Relaxed structures from a DFT study of an O vacancy near the interface of monoclinic HfO2(001) on amorphous SiO2

They can include metastable forms and reference structures, such as a clean host or a free molecule. Learned potentials proposed many of the starting structures, and made any amorphous part.

A periodic cell (Hf100O355Si78), relaxed in HSE06:
533
Lattice="11.5873 11.5557 0 -11.3424 11.5557 0 0 0 26.6217" pbc="T T T"
O 0.661 4.103 0.005
O -0.938 1.886 0.089
O 2.909 8.67 0.077
O -3.49 8.824 0.108
O 7.961 8.85 0.102
O -7.993 11.29 0.097
O 3.475 11.338 0.099
O -0.829 13.384 0.108
O 0.666 15.637 0.052
O 3.006 20.192 0.094
O 1.241 6.746 0.213
O 1.31 18.289 0.214
O -5.144 15.692 0.313
O 6.305 15.716 0.31
O -1.771 5.262 0.506
O 0.613 9.308 0.508
O -8.538 13.808 0.539
O 2.921 13.865 0.514
O -1.689 16.862 0.517
O 0.723 20.868 0.515
O -3.865 11.793 0.635
O 7.599 11.831 0.622
O -5.993 7.026 0.749
O 5.492 7.02 0.736
Hf -5.756 11.39 0.694
Hf 5.71 11.418 0.682
Hf 3.581 6.797 0.911
Hf 3.688 18.343 0.948
Hf -1.442 9.006 0.968
Hf -1.328 20.581 0.973
Hf 0.812 2.234 1.215
Hf -3.675 4.489 1.24
Hf 0.923 13.791 1.222
Hf -3.555 16.042 1.26
Hf -2.2 12.341 1.413
Hf 9.274 12.357 1.398
Hf -6.6 14.756 1.385
Hf 4.87 14.759 1.392
Hf 0.166 5.585 1.567
Hf -9.047 10.093 1.558
Hf 2.426 10.106 1.55
Hf 0.261 17.144 1.584
O 3.632 4.921 1.736
Hf -4.622 7.986 1.678
Hf 6.841 8 1.674
O -10.136 11.868 1.781
O 1.334 11.875 1.78
O -3.01 14.237 1.823
O 8.456 14.247 1.816
O 3.758 16.466 1.764
O -5.587 9.722 1.903
O 5.87 9.738 1.885
O -0.81 7.345 1.999
O -0.704 18.915 2.005
O -1.32 10.686 2.398
O 10.143 10.697 2.398
O -5.854 13.011 2.378
O 5.608 13.011 2.362
O 0.922 3.779 2.526
O -3.696 6.165 2.451
O 1.041 15.335 2.542
O -3.583 17.73 2.463
O -8.167 8.356 2.57
O 3.3 8.352 2.552
O -0.625 1.748 2.732
O -2.825 8.662 2.719
O 8.631 8.676 2.719
O -0.504 13.301 2.739
O 1.678 6.267 2.834
O -7.589 10.962 2.783
O 3.87 10.964 2.787
O -5.023 15.579 2.829
O 6.446 15.576 2.824
O 1.806 17.827 2.826
O -1.12 5.113 3.215
O -7.782 14.42 3.22
O 3.679 14.413 3.225
O -1.012 16.672 3.223
O 1.266 9.74 3.268
O -3.181 12.112 3.291
O 8.283 12.118 3.275
O 1.383 21.294 3.277
O -5.561 7.574 3.488
O 5.898 7.583 3.481
Hf 2.634 4.624 3.691
Hf -1.95 6.963 3.704
Hf -6.614 9.346 3.75
Hf 4.849 9.35 3.743
Hf -11.115 11.56 3.653
Hf 0.351 11.556 3.653
Hf -4.188 13.844 3.689
Hf 7.283 13.847 3.686
Hf 2.754 16.176 3.696
Hf -1.838 18.528 3.709
Hf -7.358 12.615 4.027
Hf 4.104 12.614 4.031
Hf -0.595 3.357 4.149
Hf 1.781 7.933 4.125
Hf -2.786 10.296 4.1
Hf 8.677 10.308 4.097
Hf 1.901 19.487 4.134
Hf -5.137 5.686 4.176
Hf -0.475 14.91 4.155
Hf -5.016 17.249 4.172
O 2.071 12.348 4.411
O -9.393 12.351 4.408
O -2.596 3.039 4.509
O 4.332 5.393 4.478
O -4.797 10.026 4.464
O 6.666 10.031 4.459
O -2.477 14.596 4.51
O 4.456 16.944 4.483
O -0.226 7.561 4.565
O -0.107 19.115 4.569
O -0.909 10.557 5.045
O 10.553 10.56 5.045
O -5.47 12.874 5.04
O 5.995 12.877 5.033
O 1.317 3.643 5.092
O -3.236 5.933 5.112
O 1.437 15.197 5.099
O -3.118 17.492 5.113
O -7.812 8.253 5.16
O 3.653 8.256 5.152
O -0.299 1.47 5.336
O -7.076 10.723 5.348
O 4.391 10.724 5.349
O -0.179 13.025 5.336
O 2.08 6.08 5.417
O -2.499 8.384 5.372
O -4.729 15.337 5.388
O 6.74 15.337 5.387
O 2.201 17.634 5.415
O -2.378 19.944 5.373
O 1.373 8.973 5.915
O -3.175 11.298 5.924
O 8.289 11.31 5.918
O -7.737 13.609 5.898
O 3.728 13.606 5.9
O 1.494 20.527 5.921
O -0.956 4.388 5.951
O -5.498 6.594 6.048
O 5.965 6.603 6.044
O -0.837 15.943 5.953
Hf 1.605 1.742 6.282
Hf -2.971 4.058 6.346
Hf -0.601 8.623 6.34
Hf -5.173 10.964 6.295
Hf 6.292 10.965 6.294
Hf 1.725 13.297 6.283
Hf -2.852 15.614 6.343
Hf -0.481 20.178 6.344
Hf 3.939 6.361 6.375
Hf 4.061 17.916 6.376
Hf -8.351 9.66 6.745
Hf 3.114 9.659 6.741
Hf -1.432 11.978 6.71
Hf 10.035 11.979 6.711
Hf -6.017 14.312 6.719
Hf 5.449 14.312 6.717
Hf 0.782 5.069 6.786
Hf -3.757 7.352 6.789
Hf 0.901 16.626 6.787
Hf -3.636 18.91 6.788
O 2.143 11.448 7.04
O -9.322 11.45 7.042
O 4.377 4.539 7.146
O -4.745 9.125 7.104
O 6.728 9.133 7.109
O -2.366 13.794 7.135
O 9.103 13.796 7.138
O 4.496 16.093 7.143
O -0.143 6.858 7.235
O -0.025 18.414 7.237
O -0.582 10.28 7.641
O -0.46 21.838 7.643
O 1.657 3.358 7.71
O -5.132 12.608 7.659
O 6.334 12.609 7.656
O 1.777 14.913 7.709
O -2.889 5.657 7.768
O -7.462 7.961 7.766
O 4.006 7.962 7.762
O -2.771 17.217 7.758
O -6.675 10.521 7.931
O 4.791 10.521 7.932
O 0.231 12.846 7.947
O 0.108 1.291 7.952
O 2.455 5.917 8.04
O -2.105 8.193 8.031
O -4.314 15.182 7.993
O 7.15 15.181 7.994
O 2.575 17.474 8.038
O -1.984 19.75 8.04
O 2.013 9.303 8.503
O -2.515 11.637 8.514
O 8.946 11.635 8.514
O -7.058 13.99 8.54
O 4.404 13.99 8.534
O 2.134 20.861 8.507
O -0.307 4.707 8.616
O -0.184 16.264 8.613
O -4.796 7.036 8.678
O 6.667 7.036 8.676
Hf -5.797 8.806 8.939
Hf 5.671 8.808 8.941
Hf -10.377 11.114 8.877
Hf 1.091 11.113 8.872
Hf -3.431 13.425 8.902
Hf 8.037 13.429 8.903
Hf 3.327 4.211 8.976
Hf 3.445 15.765 8.969
Hf -1.231 6.513 9.066
Hf -1.115 18.065 9.071
Hf -6.642 12.153 9.286
Hf 4.824 12.156 9.282
Hf 0.161 2.896 9.376
Hf -4.365 5.208 9.436
Hf -2.088 9.832 9.357
Hf 9.371 9.835 9.362
Hf 0.276 14.45 9.37
Hf -4.238 16.762 9.428
Hf 2.491 7.555 9.452
Hf 2.606 19.112 9.454
O -4.076 9.539 9.728
O 7.389 9.529 9.747
O -8.638 11.816 9.669
O 2.829 11.817 9.663
O -1.826 2.437 9.876
O 0.529 7.103 9.92
O -1.708 13.985 9.873
O 5.216 16.45 9.86
O -6.242 16.453 9.867
O 0.644 18.662 9.923
O -0.211 10.137 10.196
O -0.095 21.692 10.201
O 2.021 3.183 10.307
O -4.76 12.399 10.254
O 6.706 12.406 10.253
O 2.137 14.74 10.3
O -2.503 5.38 10.399
O -7.044 7.739 10.391
O 4.426 7.741 10.387
O -2.379 16.903 10.361
O -6.332 10.228 10.512
O 5.137 10.235 10.515
O 0.588 12.55 10.546
O -4.013 14.844 10.531
O 7.462 14.851 10.532
O 0.466 0.993 10.554
O 2.835 5.603 10.635
O 2.953 17.158 10.63
O -1.771 7.915 10.725
O -1.659 19.453 10.751
O 2.107 8.835 11.102
O -2.5 10.954 11.133
O 8.96 10.961 11.135
O -7.028 13.173 11.072
O 4.436 13.182 11.064
O 2.224 20.388 11.107
O -0.099 15.426 11.247
O -0.212 3.872 11.255
O -4.755 6.122 11.509
Hf -9.023 12.766 11.532
Hf 2.44 12.77 11.523
O -4.619 17.691 11.538
Hf -2.248 3.629 11.591
Hf 4.716 5.927 11.627
Hf -4.408 10.461 11.6
Hf 7.053 10.471 11.61
Hf -2.136 15.186 11.579
Hf 4.826 17.481 11.622
Hf 0.11 8.252 11.706
Hf 0.221 19.804 11.714
Hf -0.715 11.539 11.826
Hf 10.747 11.539 11.833
Hf -5.218 13.756 11.795
Hf 6.245 13.765 11.792
Hf -7.621 9.464 11.898
Hf 3.845 9.472 11.894
Hf 1.553 4.596 12.033
Hf 1.667 16.149 12.02
O -8.459 11.135 12.347
O 3.005 11.142 12.339
Hf -3.062 7.031 12.383
O -3.941 8.762 12.371
O 7.519 8.79 12.418
O -6.337 15.412 12.489
O 5.125 15.423 12.485
Hf -2.955 18.613 12.457
O 1.457 6.873 12.568
O 1.568 18.418 12.562
O -0.453 9.839 12.699
O -0.349 21.394 12.705
O -1.716 13.206 12.798
O 9.746 13.209 12.803
O 2.655 14.451 12.841
O 2.538 2.894 12.855
O -4.148 12.23 12.877
O 7.315 12.236 12.877
O -7.481 7.706 12.999
O 4.002 7.713 12.991
O -3.733 14.629 13.041
O 7.727 14.634 13.042
O -2.115 4.942 13.095
O -6.019 10.511 13.081
O 5.43 10.52 13.092
O -2.018 16.529 13.068
O -0.993 7.075 13.178
O -10.672 12.194 13.167
O 0.792 12.207 13.16
O -0.874 18.643 13.216
O 3.286 5.395 13.264
O 3.395 16.94 13.263
Si -7.347 14.669 13.55
Si 4.108 14.679 13.538
Si 2.714 6.886 13.58
O -6.578 13.157 13.611
O 4.892 13.172 13.595
Si -3.104 13.261 13.645
Si 8.356 13.267 13.648
O 0.575 16.33 13.636
Si 2.819 18.429 13.584
O 0.47 4.785 13.655
Si -0.88 5.588 13.942
Si -0.77 17.133 13.929
Si -6.328 11.603 14.235
Si 5.126 11.626 14.235
O 1.59 9.824 14.263
O 1.688 21.348 14.271
O -3.44 6.918 14.351
O -3.311 18.513 14.438
Si -10.672 11.254 14.472
Si 0.788 11.269 14.466
O -0.719 10.984 15.049
O 2.304 7.408 15.055
O -7.561 11.037 15.068
O 10.753 10.99 15.07
O 3.882 11.112 15.084
O -7.426 15.109 15.056
O 4.007 15.085 15.052
O 2.39 18.934 15.061
O -3.165 13.233 15.267
O 8.296 13.243 15.271
O -5.224 11.796 15.385
O 6.237 11.808 15.379
O -1.048 5.405 15.546
Si 1.61 8.797 15.527
O -0.964 16.887 15.517
Si 1.703 20.325 15.54
O -2.513 9.049 15.598
O 8.917 9.108 15.659
O -9.856 11.923 15.724
O 1.572 11.949 15.733
Si -3.304 7.627 15.772
O 0.067 8.627 15.944
Si -3.127 19.198 15.873
Si -1.126 9.737 16.014
O 0.161 20.18 15.98
Si -1.012 21.316 16.049
Si -4.467 12.928 16.236
Si 6.987 12.941 16.233
Si -8.585 11.089 16.297
Si 2.854 11.137 16.311
O -4.764 7.875 16.396
O 6.093 14.291 16.446
O -5.364 14.273 16.461
Si -6.755 15.118 16.511
Si 4.701 15.136 16.494
O 6.801 7.756 16.626
O -9.022 9.56 16.671
O 2.444 9.598 16.672
O 4.858 16.708 16.805
O 4.764 5.121 16.872
O -2.571 6.788 16.978
O -2.25 18.424 17.019
Si -1.284 5.826 17.086
Si -1.063 17.342 17.057
O -1.221 10.298 17.509
O 10.266 10.334 17.54
O -7.86 14.471 17.483
O 3.614 14.515 17.5
O 0.327 18.016 17.535
O -0.007 6.642 17.645
O 4.498 7.698 17.614
O -7.949 11.83 17.569
O 3.459 11.879 17.597
O -6.924 7.686 17.708
O -4.136 12.308 17.689
O 7.3 12.317 17.688
Si -5.416 8.307 17.794
Si 4.086 6.157 17.92
Si 5.988 8.301 17.892
O -5.181 9.892 17.898
O 6.265 9.886 17.892
O 2.49 6.026 17.96
Si 4.309 17.678 17.985
O -1.46 4.627 18.207
O -1.328 16.163 18.174
O 2.745 17.491 18.252
Si -8.292 13.202 18.363
Si 3.153 13.262 18.387
O 1.479 1.647 18.698
Si 1.136 6.393 18.744
Si -4.437 11.07 18.718
Si 6.995 11.074 18.711
O 1.583 13.322 18.729
Si 1.293 17.88 18.813
Si -1.402 10.578 19.072
Si 10.034 10.583 19.101
O -4.802 7.68 19.171
O 5.13 17.186 19.282
O 4.687 5.731 19.354
O 6.332 7.776 19.405
O -3 10.668 19.365
O 8.431 10.673 19.362
O -0.619 11.935 19.441
O 10.816 11.929 19.504
O 1.345 7.714 19.634
O 1.383 19.26 19.625
Si -0.748 4.361 19.673
O 0.653 5.176 19.69
O -7.381 13.264 19.678
O 4.071 13.305 19.697
Si -0.721 15.918 19.684
O 0.671 16.745 19.781
Si 0.373 1.443 19.866
O -0.706 9.389 19.931
O -5.497 11.405 19.884
O 5.923 11.406 19.867
Si 0.467 13.04 19.873
O -0.424 2.826 20
O -0.642 20.936 19.961
Si -5.297 6.426 20.059
O -0.388 14.389 20.055
Si 5.806 6.48 20.233
O -4.054 5.453 20.319
O -4.254 17.088 20.435
Si 0.74 8.919 20.497
O -9.682 10.104 20.453
O 1.825 10.131 20.457
Si 0.808 20.459 20.51
Si -6.54 12.332 20.683
Si 4.923 12.365 20.684
O -1.759 16.432 20.81
O -1.65 4.85 20.925
O -10.16 12.537 21.213
O 1.277 12.555 21.212
O -5.966 6.832 21.488
O -7.674 11.509 21.53
O -5.57 13.273 21.547
O 5.948 13.289 21.506
Si -3.175 16.617 21.534
Si -3.115 5.004 21.551
Si -9.276 11.21 21.579
Si 2.187 11.248 21.587
O 3.787 11.572 21.559
O 5.07 6.763 21.668
O 0.574 8.472 22.05
O 5.37 15.767 21.996
O 7.888 15.143 22.143
O -3.72 15.196 22.144
O -6.304 15.707 22.103
O 0.654 20.022 22.066
Si -5.193 14.566 22.407
Si 6.383 14.562 22.372
Si 5.185 17.27 22.574
O -3.14 6.183 22.683
O -3.077 17.786 22.673
Si 4.819 5.613 22.811
O -9.732 10.584 23.021
O 1.713 10.612 23.022
O 3.691 17.397 23.112
Si 0.755 9.331 23.406
Si 0.873 20.88 23.417
O -5.431 5.843 23.86
O -0.685 9.797 23.945
O -5.309 14.041 23.942
O 6.201 14.027 23.899
O -5.319 17.356 23.891
Si -4.029 6.597 23.989
Si -3.955 18.176 23.991
O -0.544 21.398 23.966
O 1.812 4.785 24.245
O -4.3 8.158 24.26
O 7.099 8.182 24.256
O -1.182 12.245 24.333
O 10.272 12.292 24.341
O -0.067 2.983 24.388
O -0.093 14.536 24.421
O 1.85 16.221 24.357
Si 3.358 5.18 24.535
O -3.17 10.415 24.501
O 8.306 10.419 24.497
O 1.356 8.411 24.589
O -7.797 12.968 24.614
O 3.672 12.992 24.591
Si 3.356 16.729 24.557
O 1.459 19.953 24.601
O -0.675 5.483 24.744
Si -1.64 10.759 24.801
Si 9.826 10.797 24.808
O -0.607 17.058 24.757
Si 4.95 13.99 24.899
O 4.287 15.449 24.921
Si 0.469 4.382 25.017
Si -6.534 13.966 24.962
O -7.234 15.404 25.148
Si 0.472 15.91 25.064
Si -0.322 1.636 25.199
Si -0.229 13.164 25.211
O -3.258 5.998 25.286
Si -4.161 9.404 25.301
Si 7.291 9.426 25.292
O -3.168 17.61 25.291
O 3.499 6.301 25.637
O -5.495 10.175 25.732
O 5.967 10.218 25.715
O -10.196 12.594 25.692
O 1.274 12.637 25.68
O 3.577 17.765 25.715
Si -1.718 6.18 25.758
Si -1.634 17.778 25.768
O -1.279 7.689 26.012
Si -8.565 12.615 25.999
Si 2.91 12.66 25.985
O -1.171 19.281 26.01
Si 1.414 8.226 26.187
Si 1.507 19.767 26.198
O -1.468 10.75 26.416
O 9.992 10.79 26.426
O -6.103 13.345 26.407
O 5.351 13.395 26.371
